Relaxed structures from a DFT study of the reaction O-H* + SiMe3(NMe2) → O-SiMe3* + HNMe2 (first ligand exchange) on hydroxylated monoclinic ZrO2(-111), with 4.5 bridging OH per nm²

They can include metastable forms and reference structures, such as a clean host or a free molecule. Learned potentials proposed many of the starting structures, and made any amorphous part.

A slab (C5H27NO78SiZr36), relaxed in r2SCAN+rVV10 with the first 45 atoms held:
148
Lattice="11.9703 0 0 -4.9808 11.1149 0 0 0 27.5" pbc="T T F"
H 0.136 2.003 6.001
H 6.455 5.707 6.001
H 0.808 9.414 6
H 7.439 2.711 6.131
H 1.79 6.416 6.131
H -3.862 10.115 6.135
O -0.314 2.757 6.399
O 6.005 6.461 6.4
O 0.357 10.167 6.4
O 7.946 3.331 6.665
O 2.297 7.037 6.664
O -3.355 10.739 6.665
O 10.665 0.424 7.316
O 5.014 4.129 7.315
O -0.636 7.834 7.316
O 4.149 0.677 7.63
O 8.146 0.699 7.563
Zr 9.684 2.355 7.648
O -1.501 4.382 7.631
O 2.496 4.404 7.561
Zr 4.033 6.059 7.648
O -3.155 8.109 7.562
O 4.819 8.087 7.63
Zr -1.617 9.764 7.647
Zr 3.741 2.632 8.046
Zr -1.91 6.337 8.046
Zr 4.411 10.042 8.046
Zr 6.226 0.108 8.101
Zr 0.575 3.813 8.1
Zr 6.894 7.518 8.101
O 1.751 2.014 8.175
O 8.07 5.719 8.178
O 2.42 9.424 8.178
Zr 0.501 0.4 8.405
Zr 6.821 4.106 8.405
Zr 1.17 7.811 8.405
O 5.89 2.14 8.743
O 0.24 5.845 8.743
O 6.559 9.55 8.743
O -0.659 2.231 9.026
O 5.661 5.936 9.027
O 0.01 9.641 9.027
O 8.57 3.07 9.241
O 2.919 6.775 9.241
O -2.731 10.48 9.241
O 3.797 3.015 9.987
O -1.854 6.72 9.987
O 4.468 10.423 9.989
O 6.685 0.197 10.316
O 1.034 3.899 10.316
O 7.355 7.606 10.318
O 0.243 0.316 10.546
O 6.561 4.02 10.545
O 0.91 7.726 10.546
Zr 5.562 2.031 10.844
Zr -0.089 5.735 10.842
Zr 6.232 9.441 10.845
O 4.245 0.464 11.008
O -1.405 4.167 11.01
O 4.915 7.875 11.01
Zr -0.284 2.34 11.171
Zr 6.035 6.045 11.169
Zr 0.388 9.75 11.168
Zr 8.618 3.555 11.263
Zr 2.967 7.267 11.267
Zr -2.68 10.968 11.263
O 9.742 1.725 11.421
O 4.092 5.433 11.424
O -1.557 9.136 11.425
Zr 8.423 0.157 11.586
Zr 2.774 3.866 11.582
Zr -2.877 7.57 11.584
O 1.776 1.877 11.887
O 8.096 5.579 11.884
O 2.442 9.289 11.886
O 7.3 1.995 12.114
O 1.652 5.699 12.106
O -3.998 9.407 12.114
O 4.537 2.884 12.437
O -1.12 6.577 12.435
O 5.214 10.291 12.443
O -0.228 2.834 13.2
O 6.096 6.547 13.195
O 0.446 10.266 13.193
O 8.998 3.655 13.397
O 3.354 7.37 13.399
O -2.304 11.072 13.399
O 8.106 0.055 13.686
O 2.447 3.76 13.689
O -3.208 7.46 13.687
Zr 1.53 1.782 14.025
Zr 7.85 5.487 14.021
Zr 2.19 9.206 14.043
O 0.936 7.576 14.204
O 0.274 0.182 14.27
Zr 7.762 2.085 14.333
O 6.59 3.892 14.252
Zr 2.111 5.793 14.322
Zr -3.527 9.498 14.328
Zr 4.599 3.269 14.374
Zr -1.047 6.967 14.371
Zr 5.274 10.673 14.38
O 9.838 1.514 14.824
Zr -1.351 3.54 14.79
O 4.189 5.229 14.812
Zr 4.971 7.246 14.78
O -1.469 8.919 14.799
Zr -0.659 10.955 14.785
O 5.836 1.52 14.858
O 0.197 5.201 14.882
O 6.518 8.906 14.876
O 3.325 1.771 15.12
O -2.322 5.469 15.113
O 3.999 9.177 15.128
O 1.052 9.963 15.701
O 0.398 2.571 15.771
O 6.719 6.272 15.766
O 8.65 3.161 16.034
O 2.969 6.85 16.036
O -2.633 10.551 16.044
H 7.231 6.93 16.25
H 0.911 3.224 16.26
H 1.901 0.2 16.426
H 8.204 3.931 16.407
H 2.507 7.606 16.414
H 1.43 10.177 16.606
H 8.449 0.534 17.167
H 4.492 1.144 17.495
H 6.993 1.436 17.577
H -0.826 9.07 17.577
H 3.647 9.315 17.705
C 7.681 0.673 17.937
N 1.996 10.53 18.172
C 2.935 9.465 18.523
C 4.534 0.988 18.576
C -0.488 9.03 18.615
H 2.405 8.525 18.686
H 8.191 1.053 18.834
H 0.092 8.114 18.754
H 3.501 0.924 18.928
H 4.978 1.885 19.015
Si 0.478 10.559 19.071
H -1.376 8.95 19.248
H 3.502 9.698 19.434
C 0.81 10.584 20.913
H 6.417 0.319 21.195
H 1.316 9.674 21.242
H -0.123 10.661 21.476

A slab (C5H27NO78SiZr36), relaxed in r2SCAN+rVV10 with the first 45 atoms held:
148
Lattice="11.9703 0 0 -4.9808 11.1149 0 0 0 27.5" pbc="T T F"
H 0.136 2.003 6.001
H 6.455 5.707 6.001
H 0.808 9.414 6
H 7.439 2.711 6.131
H 1.79 6.416 6.131
H -3.862 10.115 6.135
O -0.314 2.757 6.399
O 6.005 6.461 6.4
O 0.357 10.167 6.4
O 7.946 3.331 6.665
O 2.297 7.037 6.664
O -3.355 10.739 6.665
O 10.665 0.424 7.316
O 5.014 4.129 7.315
O -0.636 7.834 7.316
O 4.149 0.677 7.63
O 8.146 0.699 7.563
Zr 9.684 2.355 7.648
O -1.501 4.382 7.631
O 2.496 4.404 7.561
Zr 4.033 6.059 7.648
O -3.155 8.109 7.562
O 4.819 8.087 7.63
Zr -1.617 9.764 7.647
Zr 3.741 2.632 8.046
Zr -1.91 6.337 8.046
Zr 4.411 10.042 8.046
Zr 6.226 0.108 8.101
Zr 0.575 3.813 8.1
Zr 6.894 7.518 8.101
O 1.751 2.014 8.175
O 8.07 5.719 8.178
O 2.42 9.424 8.178
Zr 0.501 0.4 8.405
Zr 6.821 4.106 8.405
Zr 1.17 7.811 8.405
O 5.89 2.14 8.743
O 0.24 5.845 8.743
O 6.559 9.55 8.743
O -0.659 2.231 9.026
O 5.661 5.936 9.027
O 0.01 9.641 9.027
O 8.57 3.07 9.241
O 2.919 6.775 9.241
O -2.731 10.48 9.241
O 3.797 3.016 9.986
O -1.853 6.719 9.988
O 4.468 10.423 9.989
O 6.685 0.196 10.316
O 1.034 3.9 10.317
O 7.355 7.606 10.318
O 0.242 0.315 10.546
O 6.561 4.02 10.545
O 0.91 7.725 10.546
Zr 5.562 2.03 10.843
Zr -0.089 5.736 10.843
Zr 6.232 9.441 10.845
O 4.245 0.464 11.008
O -1.404 4.168 11.012
O 4.915 7.875 11.01
Zr -0.284 2.34 11.17
Zr 6.036 6.045 11.169
Zr 0.388 9.751 11.169
Zr 8.619 3.555 11.262
Zr 2.967 7.267 11.266
Zr -2.68 10.967 11.264
O 9.742 1.725 11.42
O 4.092 5.433 11.424
O -1.558 9.136 11.424
Zr 8.424 0.158 11.584
Zr 2.774 3.865 11.582
Zr -2.877 7.57 11.585
O 1.776 1.875 11.886
O 8.097 5.579 11.884
O 2.443 9.289 11.886
O 7.301 1.995 12.111
O 1.652 5.699 12.109
O -3.998 9.406 12.114
O 4.536 2.881 12.435
O -1.115 6.581 12.439
O 5.214 10.291 12.443
O -0.228 2.834 13.2
O 6.097 6.548 13.194
O 0.442 10.261 13.192
O 8.999 3.656 13.397
O 3.349 7.37 13.399
O -2.305 11.071 13.401
O 8.107 0.055 13.684
O 2.445 3.756 13.688
O -3.206 7.46 13.689
Zr 1.53 1.781 14.025
Zr 7.85 5.487 14.021
Zr 2.19 9.208 14.041
O 6.59 3.892 14.245
O 0.938 7.579 14.233
O 0.271 0.181 14.268
Zr 7.762 2.084 14.329
Zr 2.113 5.791 14.321
Zr -3.53 9.496 14.329
Zr 4.6 3.266 14.371
Zr -1.047 6.966 14.376
Zr 5.271 10.673 14.382
O 9.837 1.515 14.823
Zr -1.35 3.538 14.789
O 4.192 5.224 14.798
Zr 4.971 7.245 14.781
O -1.469 8.92 14.806
Zr -0.665 10.954 14.791
O 5.838 1.521 14.859
O 0.197 5.197 14.879
O 6.516 8.904 14.876
O 3.325 1.769 15.123
O -2.323 5.467 15.115
O 3.996 9.175 15.126
O 1.062 9.985 15.694
O 0.398 2.569 15.771
O 6.717 6.269 15.767
O 8.638 3.154 16.037
O 2.988 6.832 16.036
O -2.648 10.549 16.046
H 0.909 3.227 16.255
H 7.226 6.922 16.259
H 1.878 0.197 16.42
H 8.19 3.924 16.407
H 2.527 7.579 16.432
H 1.389 10.304 16.584
H 0.496 8.137 17.265
H 4.924 0.975 17.491
H 7.225 1.553 17.608
H 3.798 9.048 17.634
H -0.637 10.523 18.092
H 8.413 0.417 18.239
N 1.447 10.822 18.23
C 5.06 0.213 18.272
C 7.398 0.792 18.374
C 0.58 8.036 18.351
H 0.921 7.022 18.578
C 3.548 8.861 18.683
H -0.423 8.148 18.771
H 3.731 7.803 18.882
Si 1.771 9.297 19.052
H 4.812 0.691 19.23
H 4.238 9.439 19.302
H 7.336 1.284 19.355
C 1.515 9.449 20.899
H 0.488 9.731 21.139
H 2.18 10.197 21.336
H 1.718 8.498 21.399

A slab (C5H27NO78SiZr36), relaxed in r2SCAN+rVV10 with the first 45 atoms held:
148
Lattice="11.9703 0 0 -4.9808 11.1149 0 0 0 27.5" pbc="T T F"
H 0.136 2.003 6.001
H 6.455 5.707 6.001
H 0.808 9.414 6
H 7.439 2.711 6.131
H 1.79 6.416 6.131
H -3.862 10.115 6.135
O -0.314 2.757 6.399
O 6.005 6.461 6.4
O 0.357 10.167 6.4
O 7.946 3.331 6.665
O 2.297 7.037 6.664
O -3.355 10.739 6.665
O 10.665 0.424 7.316
O 5.014 4.129 7.315
O -0.636 7.834 7.316
O 4.149 0.677 7.63
O 8.146 0.699 7.563
Zr 9.684 2.355 7.648
O -1.501 4.382 7.631
O 2.496 4.404 7.561
Zr 4.033 6.059 7.648
O -3.155 8.109 7.562
O 4.819 8.087 7.63
Zr -1.617 9.764 7.647
Zr 3.741 2.632 8.046
Zr -1.91 6.337 8.046
Zr 4.411 10.042 8.046
Zr 6.226 0.108 8.101
Zr 0.575 3.813 8.1
Zr 6.894 7.518 8.101
O 1.751 2.014 8.175
O 8.07 5.719 8.178
O 2.42 9.424 8.178
Zr 0.501 0.4 8.405
Zr 6.821 4.106 8.405
Zr 1.17 7.811 8.405
O 5.89 2.14 8.743
O 0.24 5.845 8.743
O 6.559 9.55 8.743
O -0.659 2.231 9.026
O 5.661 5.936 9.027
O 0.01 9.641 9.027
O 8.57 3.07 9.241
O 2.919 6.775 9.241
O -2.731 10.48 9.241
O 3.797 3.016 9.986
O -1.854 6.72 9.987
O 4.468 10.423 9.989
O 6.686 0.197 10.317
O 1.034 3.899 10.316
O 7.354 7.606 10.318
O 0.243 0.316 10.546
O 6.561 4.02 10.545
O 0.91 7.726 10.546
Zr 5.563 2.031 10.844
Zr -0.09 5.735 10.842
Zr 6.231 9.441 10.845
O 4.245 0.465 11.008
O -1.405 4.168 11.011
O 4.915 7.875 11.01
Zr -0.284 2.34 11.171
Zr 6.035 6.045 11.168
Zr 0.389 9.751 11.169
Zr 8.619 3.555 11.263
Zr 2.967 7.268 11.266
Zr -2.68 10.967 11.264
O 9.743 1.725 11.42
O 4.091 5.434 11.424
O -1.556 9.136 11.427
Zr 8.424 0.159 11.587
Zr 2.774 3.866 11.58
Zr -2.877 7.57 11.584
O 1.778 1.874 11.886
O 8.095 5.579 11.885
O 2.442 9.29 11.885
O 7.301 1.994 12.113
O 1.651 5.699 12.108
O -3.998 9.407 12.113
O 4.537 2.887 12.434
O -1.117 6.58 12.436
O 5.214 10.29 12.444
O -0.225 2.838 13.197
O 6.096 6.547 13.194
O 0.448 10.269 13.193
O 8.994 3.657 13.397
O 3.347 7.37 13.398
O -2.3 11.07 13.402
O 8.108 0.053 13.688
O 2.446 3.757 13.687
O -3.204 7.461 13.686
Zr 1.53 1.781 14.025
Zr 7.85 5.486 14.022
Zr 2.192 9.206 14.041
O 0.937 7.575 14.224
O 0.272 0.181 14.262
Zr 7.761 2.083 14.339
O 6.59 3.893 14.261
Zr 2.11 5.79 14.319
Zr -3.529 9.497 14.33
Zr 4.598 3.266 14.372
Zr -1.048 6.967 14.372
Zr 5.273 10.673 14.382
O 5.827 1.516 14.829
O 9.844 1.517 14.809
Zr -1.351 3.538 14.787
O 4.186 5.229 14.809
Zr 4.972 7.245 14.777
O -1.471 8.916 14.824
Zr -0.66 10.959 14.785
O 0.196 5.199 14.885
O 6.52 8.905 14.877
O 3.322 1.772 15.125
O -2.322 5.47 15.115
O 4.001 9.168 15.124
O 1.062 9.988 15.69
O 0.398 2.568 15.77
O 6.717 6.274 15.767
O 8.653 3.156 16.031
O 2.97 6.847 16.037
O -2.656 10.555 16.046
H 0.909 3.227 16.251
H 7.223 6.932 16.257
H 1.869 0.204 16.418
H 8.204 3.919 16.413
H 2.505 7.609 16.398
H 1.166 9.707 16.643
H 8.257 0.005 16.897
H 7.259 1.127 17.814
H -0.009 7.684 17.805
H -0.893 9.933 17.833
C 8.045 0.374 17.905
H 4.007 8.318 17.899
H 5.131 0.169 18.31
H 8.939 0.886 18.268
N 1.087 9.394 18.338
H 1.622 7.354 18.408
C 0.746 7.99 18.54
C -0.095 10.24 18.52
C 3.907 8.728 18.906
Si 2.596 10.05 18.988
H 4.869 9.169 19.178
H 0.328 7.8 19.539
H -0.493 10.181 19.542
H 3.72 7.899 19.592
H 6.606 0.297 20.837
C 2.352 10.6 20.761
H 3.292 10.962 21.183
H 2.003 9.778 21.392

A slab (C5H27NO78SiZr36), relaxed in r2SCAN+rVV10 with the first 45 atoms held:
148
Lattice="11.9703 0 0 -4.9808 11.1149 0 0 0 27.5" pbc="T T F"
H 0.136 2.003 6.001
H 6.455 5.707 6.001
H 0.808 9.414 6
H 7.439 2.71 6.131
H 1.79 6.416 6.131
H -3.862 10.115 6.135
O -0.314 2.757 6.399
O 6.005 6.461 6.4
O 0.357 10.167 6.4
O 7.946 3.331 6.665
O 2.297 7.037 6.664
O -3.355 10.739 6.665
O 10.665 0.424 7.316
O 5.014 4.129 7.315
O -0.636 7.834 7.316
O 4.15 0.677 7.63
O 8.146 0.699 7.563
Zr 9.684 2.355 7.648
O -1.501 4.382 7.631
O 2.496 4.404 7.561
Zr 4.033 6.059 7.648
O -3.154 8.109 7.562
O 4.819 8.087 7.63
Zr -1.617 9.764 7.648
Zr 3.741 2.632 8.046
Zr -1.91 6.337 8.046
Zr 4.411 10.042 8.046
Zr 6.226 0.108 8.101
Zr 0.575 3.813 8.1
Zr 6.894 7.518 8.101
O 1.75 2.014 8.175
O 8.07 5.719 8.178
O 2.42 9.424 8.178
Zr 0.501 0.4 8.405
Zr 6.821 4.106 8.405
Zr 1.17 7.811 8.405
O 5.89 2.14 8.743
O 0.24 5.845 8.743
O 6.559 9.55 8.743
O -0.659 2.231 9.026
O 5.661 5.936 9.027
O 0.01 9.641 9.027
O 8.57 3.07 9.241
O 2.919 6.775 9.241
O -2.731 10.48 9.24
O 3.797 3.016 9.985
O -1.854 6.719 9.99
O 4.468 10.42 9.989
O 6.686 0.195 10.315
O 1.032 3.902 10.316
O 7.357 7.606 10.321
O 0.243 0.314 10.545
O 6.561 4.02 10.545
O 0.909 7.725 10.546
Zr 5.563 2.03 10.843
Zr -0.092 5.737 10.846
Zr 6.233 9.44 10.845
O 4.245 0.465 11.005
O -1.406 4.167 11.013
O 4.916 7.875 11.01
Zr -0.285 2.34 11.168
Zr 6.036 6.045 11.169
Zr 0.389 9.75 11.167
Zr 8.617 3.553 11.263
Zr 2.968 7.267 11.264
Zr -2.679 10.969 11.261
O 9.742 1.724 11.418
O 4.091 5.434 11.423
O -1.557 9.138 11.425
Zr 8.424 0.157 11.585
Zr 2.773 3.866 11.578
Zr -2.872 7.567 11.591
O 1.774 1.878 11.881
O 8.096 5.576 11.886
O 2.444 9.287 11.884
O 7.3 1.992 12.11
O 1.652 5.7 12.108
O -3.995 9.407 12.116
O 4.536 2.885 12.434
O -1.115 6.579 12.448
O 5.218 10.292 12.444
O -0.229 2.831 13.197
O 6.092 6.54 13.194
O 0.458 10.277 13.186
O 8.989 3.648 13.398
O 3.347 7.371 13.398
O -2.308 11.086 13.398
O 8.109 0.051 13.684
O 2.446 3.757 13.683
O -3.214 7.452 13.695
Zr 1.526 1.785 14.023
Zr 7.848 5.48 14.022
Zr 2.192 9.205 14.04
O 0.938 7.574 14.233
O 0.275 0.181 14.281
Zr 7.758 2.079 14.334
O 6.585 3.889 14.262
Zr 2.114 5.791 14.314
Zr -3.528 9.498 14.319
Zr 4.593 3.266 14.372
Zr -1.05 6.965 14.392
Zr 5.272 10.669 14.384
O 5.823 1.512 14.824
O 9.84 1.512 14.814
Zr -1.354 3.531 14.786
O 4.18 5.228 14.813
Zr 4.973 7.246 14.78
O -1.471 8.935 14.75
Zr -0.661 10.967 14.771
O 0.202 5.186 14.87
O 6.52 8.9 14.874
O 3.316 1.774 15.129
O -2.324 5.455 15.113
O 4.001 9.168 15.122
O 1.06 9.986 15.689
O 0.394 2.57 15.772
O 6.717 6.273 15.769
O 8.634 3.135 16.039
O 2.986 6.86 16.044
O -2.627 10.528 16.053
H 0.906 3.235 16.246
H 7.228 6.941 16.24
H 1.898 0.174 16.433
H 8.175 3.895 16.417
H 2.56 7.65 16.397
H 1.105 9.695 16.64
H 0.088 6.992 16.795
H -1.259 8.136 17.09
C -0.621 7.37 17.542
H 5.408 0.446 17.79
H -1.245 6.533 17.863
H -0.909 10.426 18.058
H 2.689 10.878 18.136
N 1.021 9.632 18.389
C 0.07 10.744 18.43
H 2.466 6.78 18.52
H 3.068 9.246 18.695
C 2.356 10.066 18.791
Si 0.383 8.085 18.949
H 4.922 0.032 19.444
C 1.797 6.949 19.368
H 1.391 5.975 19.655
H 2.386 10.436 19.826
H 2.388 7.317 20.21
H -1.589 8.937 20.215
C -0.709 8.334 20.447
H -1.062 7.371 20.825
H -0.169 8.828 21.259

A slab (C3H20O78SiZr36), relaxed in r2SCAN+rVV10 with the first 45 atoms held:
138
Lattice="11.9703 0 0 -4.9808 11.1149 0 0 0 27.5" pbc="T T F"
H 0.136 2.003 6.001
H 6.455 5.707 6.001
H 0.808 9.414 6
H 7.439 2.711 6.131
H 1.79 6.416 6.131
H -3.862 10.115 6.135
O -0.314 2.757 6.399
O 6.005 6.461 6.4
O 0.357 10.167 6.4
O 7.946 3.331 6.665
O 2.297 7.037 6.664
O -3.355 10.739 6.665
O 10.665 0.424 7.316
O 5.014 4.129 7.315
O -0.636 7.834 7.316
O 4.149 0.677 7.63
O 8.146 0.699 7.563
Zr 9.684 2.355 7.648
O -1.501 4.382 7.631
O 2.496 4.404 7.561
Zr 4.033 6.059 7.648
O -3.155 8.109 7.562
O 4.819 8.087 7.63
Zr -1.617 9.764 7.647
Zr 3.741 2.632 8.046
Zr -1.91 6.337 8.046
Zr 4.411 10.042 8.046
Zr 6.226 0.108 8.101
Zr 0.575 3.813 8.1
Zr 6.894 7.518 8.101
O 1.751 2.014 8.175
O 8.07 5.719 8.178
O 2.42 9.424 8.178
Zr 0.501 0.4 8.405
Zr 6.821 4.106 8.405
Zr 1.17 7.811 8.405
O 5.89 2.14 8.743
O 0.24 5.845 8.743
O 6.559 9.55 8.743
O -0.659 2.231 9.026
O 5.661 5.936 9.027
O 0.01 9.641 9.027
O 8.57 3.07 9.241
O 2.919 6.775 9.241
O -2.731 10.48 9.241
O 3.797 3.013 9.986
O -1.853 6.72 9.988
O 4.466 10.423 9.988
O 6.685 0.194 10.318
O 1.034 3.9 10.316
O 7.354 7.605 10.317
O 0.241 0.315 10.545
O 6.562 4.02 10.546
O 0.911 7.727 10.546
Zr 5.563 2.03 10.842
Zr -0.09 5.736 10.844
Zr 6.231 9.441 10.844
O 4.248 0.463 11.015
O -1.405 4.169 11.01
O 4.914 7.875 11.009
Zr -0.284 2.339 11.171
Zr 6.035 6.046 11.169
Zr 0.387 9.752 11.174
Zr 8.619 3.557 11.262
Zr 2.967 7.266 11.265
Zr -2.681 10.966 11.263
O 9.743 1.726 11.421
O 4.09 5.433 11.42
O -1.556 9.136 11.426
Zr 8.425 0.158 11.586
Zr 2.773 3.866 11.58
Zr -2.877 7.569 11.585
O 1.777 1.873 11.884
O 8.098 5.581 11.884
O 2.439 9.289 11.893
O 7.303 1.994 12.11
O 1.65 5.7 12.109
O -3.997 9.405 12.109
O 4.537 2.885 12.43
O -1.11 6.588 12.441
O 5.208 10.288 12.441
O -0.224 2.842 13.195
O 6.099 6.548 13.192
O 0.442 10.25 13.213
O 8.997 3.66 13.395
O 3.34 7.367 13.394
O -2.295 11.069 13.401
O 8.103 0.051 13.688
O 2.443 3.753 13.684
O -3.2 7.464 13.689
Zr 1.527 1.78 14.023
Zr 7.849 5.486 14.022
Zr 2.193 9.199 14.041
O 0.263 0.18 14.228
O 6.59 3.889 14.249
Zr 7.762 2.083 14.327
Zr 2.114 5.786 14.32
O 0.94 7.583 14.259
Zr -3.541 9.495 14.328
Zr 4.6 3.261 14.366
Zr -1.049 6.969 14.38
Zr 5.267 10.674 14.379
O 5.832 1.506 14.829
O 9.84 1.519 14.799
Zr -1.35 3.541 14.786
O 4.193 5.221 14.781
Zr 4.969 7.242 14.781
O -1.467 8.925 14.833
Zr -0.68 10.956 14.793
O 0.193 5.198 14.872
O 6.515 8.909 14.876
O 3.321 1.768 15.117
O -2.325 5.471 15.115
O 3.999 9.161 15.11
O 0.393 2.557 15.763
O 6.714 6.27 15.762
O 1.103 9.994 15.763
O 8.644 3.148 16.03
O 3.007 6.827 16.027
O -2.699 10.557 16.03
H 0.905 3.179 16.29
H 7.222 6.907 16.277
H 1.82 0.196 16.415
H 8.191 3.904 16.422
H 2.539 7.566 16.428
H 8.121 0.924 17.201
H 4.909 1.226 17.42
Si 1.352 10.278 17.375
H 3.811 10.406 17.386
C 3.005 11.074 17.698
H -1.017 10.907 17.871
C 4.943 0.273 17.958
H 0.444 8.034 17.953
H 2.176 8.091 18.314
C 1.249 8.67 18.33
H 8.103 0.137 18.772
H 5.09 0.512 19.015
H 1.034 8.879 19.381

A slab (C3H20O78SiZr36), relaxed in r2SCAN+rVV10 with the first 45 atoms held:
138
Lattice="11.9703 0 0 -4.9808 11.1149 0 0 0 27.5" pbc="T T F"
H 0.136 2.003 6.001
H 6.455 5.707 6.001
H 0.808 9.414 6
H 7.439 2.711 6.131
H 1.79 6.416 6.131
H -3.862 10.115 6.135
O -0.314 2.757 6.399
O 6.005 6.461 6.4
O 0.357 10.167 6.4
O 7.946 3.331 6.665
O 2.297 7.037 6.664
O -3.355 10.739 6.665
O 10.665 0.424 7.316
O 5.014 4.129 7.315
O -0.636 7.834 7.316
O 4.149 0.677 7.63
O 8.146 0.699 7.563
Zr 9.684 2.355 7.648
O -1.501 4.382 7.631
O 2.496 4.404 7.561
Zr 4.033 6.059 7.648
O -3.155 8.109 7.562
O 4.819 8.087 7.63
Zr -1.617 9.764 7.647
Zr 3.741 2.632 8.046
Zr -1.91 6.337 8.046
Zr 4.411 10.042 8.046
Zr 6.226 0.108 8.101
Zr 0.575 3.813 8.1
Zr 6.894 7.518 8.101
O 1.751 2.014 8.175
O 8.07 5.719 8.178
O 2.42 9.424 8.178
Zr 0.501 0.4 8.405
Zr 6.821 4.106 8.405
Zr 1.17 7.811 8.405
O 5.89 2.14 8.743
O 0.24 5.845 8.743
O 6.559 9.55 8.743
O -0.659 2.231 9.026
O 5.661 5.936 9.027
O 0.01 9.641 9.027
O 8.57 3.07 9.241
O 2.919 6.775 9.241
O -2.731 10.48 9.241
O 3.794 3.002 9.997
O -1.847 6.731 9.99
O 4.463 10.431 9.98
O 6.681 0.201 10.308
O 1.04 3.894 10.329
O 7.349 7.593 10.306
O 0.245 0.324 10.543
O 6.564 4.021 10.548
O 0.911 7.719 10.541
Zr 5.556 2.028 10.848
Zr 6.229 9.441 10.845
Zr -0.093 5.738 10.857
O 4.242 0.461 11.03
O -1.402 4.177 11.009
O 4.918 7.87 11.029
Zr 0.4 9.74 11.127
Zr -0.279 2.339 11.177
Zr 6.042 6.041 11.169
Zr 8.621 3.568 11.256
Zr 2.974 7.248 11.255
Zr -2.69 10.951 11.281
O 9.74 1.744 11.413
O 4.086 5.418 11.408
O -1.539 9.141 11.445
Zr 8.432 0.169 11.578
Zr 2.775 3.851 11.604
Zr -2.878 7.579 11.584
O 1.783 1.852 11.918
O 8.108 5.598 11.884
O 2.461 9.278 11.86
O 7.305 2.003 12.111
O 1.652 5.691 12.122
O -4.003 9.396 12.059
O 5.204 10.334 12.42
O 4.546 2.875 12.465
O -1.105 6.605 12.459
O 0.505 10.296 13.136
O -0.217 2.851 13.196
O 6.084 6.468 13.193
O 8.988 3.693 13.388
O 3.35 7.357 13.389
O -2.352 11.027 13.481
O 8.097 0.047 13.685
O 2.443 3.736 13.718
O -3.177 7.49 13.704
Zr 7.838 5.495 14.029
Zr 2.237 9.176 14.003
Zr 1.512 1.764 14.057
O 0.932 7.614 14.225
O 0.25 0.175 14.311
Zr 7.795 2.107 14.313
O 6.593 3.886 14.309
Zr 2.105 5.787 14.329
Zr 4.595 3.249 14.409
Zr -1.056 7.03 14.4
Zr -3.598 9.459 14.412
Zr 5.241 10.672 14.377
O 6.377 8.84 14.605
O 9.836 1.554 14.728
Zr -0.551 10.959 14.666
Zr -1.347 3.583 14.777
O 4.18 5.2 14.81
Zr 4.964 7.248 14.771
O 5.869 1.491 14.851
O 0.181 5.244 14.87
O -1.435 9.041 14.912
O 3.328 1.687 15.144
O -2.321 5.504 15.111
O 3.957 9.176 15.14
O 1.11 9.98 15.732
O 0.366 2.599 15.767
O 6.733 6.331 15.763
O 8.7 3.158 16.028
O 2.978 6.844 16.02
H 1.642 10.604 16.237
H 7.258 6.96 16.274
H 0.871 3.17 16.354
H 8.251 3.906 16.44
H 2.53 7.601 16.413
O -3.591 9.659 16.393
H 11.022 0.614 16.757
H 5.305 10.093 17.005
C 5.969 10.861 17.423
H 1.911 1.174 17.838
Si -4.299 10.155 17.774
H 10.458 0.103 18.332
H 6.82 7.934 18.508
C 1.746 0.362 18.552
H -2.258 11.078 18.834
C 7.494 8.69 18.922
H -3.51 8.213 19.099
H 1.286 0.788 19.447
H 7.087 8.986 19.893
